Relaxed point defects in Pt5Cu3 (R-3m)

Each is one defect in a periodic cell, named by the atoms that it adds and removes. Nearby atoms may have rearranged, and its site needn't be the most stable one. Unless it was free, the lattice is the bulk crystal's, which may come from another functional.

One interstitial S atom (Cu24Pt40S), relaxed in r2SCAN with the lattice free:
65
Lattice="-5.466 3.1558 8.8538 -5.466 -3.1558 -8.8538 0 -6.3116 8.8538" pbc="T T T"
Pt -5.447 -4.713 -6.606
Pt -6.804 -2.361 -6.606
Pt -5.492 -3.171 -2.268
S -2.732 -1.578 -0.543
Cu -6.753 -7.025 -0.028
Cu -5.491 -4.839 -0.028
Cu -9.46 -2.337 -0.028
Cu -6.936 -2.337 -0.028
Cu -4.53 -2.616 0.097
Pt -5.466 -6.311 2.206
Pt -4.09 -3.971 2.248
Pt -1.374 -3.971 2.248
Pt -6.825 -3.941 2.171
Pt -8.198 -1.579 2.206
Pt -5.484 -1.557 2.248
Pt -4.126 0.795 2.248
Pt -2.732 -1.578 2.258
Pt -8.198 -7.87 4.411
Cu -5.465 -7.87 4.411
Cu -9.552 -5.515 4.395
Cu -6.844 -5.515 4.395
Cu -4.116 -5.532 4.411
Pt -10.915 -3.165 4.411
Cu -8.198 -3.171 4.395
Pt -5.482 -3.165 4.411
Cu -2.732 -3.144 4.408
Cu -9.548 -0.799 4.411
Cu -6.849 -0.799 4.411
Cu -4.088 -0.795 4.408
Cu -1.376 -0.795 4.408
Pt -9.545 -7.095 6.618
Pt -6.851 -7.095 6.618
Pt -4.159 -7.065 6.566
Pt -10.917 -4.72 6.618
Pt -8.198 -4.734 6.614
Pt -5.48 -4.72 6.618
Pt -2.732 -4.703 6.586
Pt -9.569 -2.386 6.618
Pt -6.827 -2.386 6.618
Pt -4.096 -2.366 6.602
Pt -1.368 -2.366 6.602
Pt -8.198 -0.07 6.566
Pt -5.439 -0.015 6.586
Pt -2.732 -0.002 6.602
Cu -8.198 -6.293 8.84
Cu -9.549 -3.954 8.84
Cu -6.848 -3.954 8.84
Cu -4.177 -3.869 8.826
Cu -5.439 -1.683 8.826
Pt -2.732 -1.578 8.819
Pt -10.887 -6.286 8.856
Pt -5.509 -6.286 8.856
Pt -8.198 -1.629 8.856
Cu -2.732 -5.814 8.951
Cu -6.401 0.54 8.951
Pt -2.732 -3.163 11.025
Pt -4.105 -0.785 11.025
Pt -9.558 -5.519 11.06
Pt -6.838 -5.519 11.06
Pt -8.198 -3.164 11.06
Pt -5.464 -3.155 11.06
Pt -8.198 -4.734 13.232
Cu -5.465 -4.714 13.265
Cu -6.814 -2.376 13.265
Pt -6.771 -3.91 15.42
